Relaxed crystal structures

Ge3Si (I-42d), relaxed in HSE06:
{"group": "I-42d", "cell": {"a": 5.616, "c": 11.231}, "sites": [["Ge", "4a", 0, 0, 0], ["Si", "4b", 0, 0, 0.5], ["Ge", "8d", 0.258, 0.25, 0.125]]}

GeSi3 (I-42d), relaxed in HSE06:
{"group": "I-42d", "cell": {"a": 5.494, "c": 10.987}, "sites": [["Ge", "4a", 0, 0, 0], ["Si", "4b", 0, 0, 0.5], ["Si", "8d", 0.2572, 0.25, 0.125]]}

CaSiAs2 (I-42d), relaxed in HSEsol:
{"group": "I-42d", "cell": {"a": 6.786, "c": 8.16}, "sites": [["Ca", "4a", 0, 0, 0], ["Si", "4b", 0, 0, 0.5], ["As", "8d", 0.3219, 0.25, 0.125]]}

BaSiAs2 (I-42d), relaxed in HSE06:
{"group": "I-42d", "cell": {"a": 7.329, "c": 8.07}, "sites": [["Ba", "4a", 0, 0, 0], ["Si", "4b", 0, 0, 0.5], ["As", "8d", 0.3492, 0.25, 0.125]]}

MgSiSb2 (I-42d), relaxed in HSEsol:
{"group": "I-42d", "cell": {"a": 6.355, "c": 11.647}, "sites": [["Mg", "4a", 0, 0, 0], ["Si", "4b", 0, 0, 0.5], ["Sb", "8d", 0.2821, 0.25, 0.125]]}
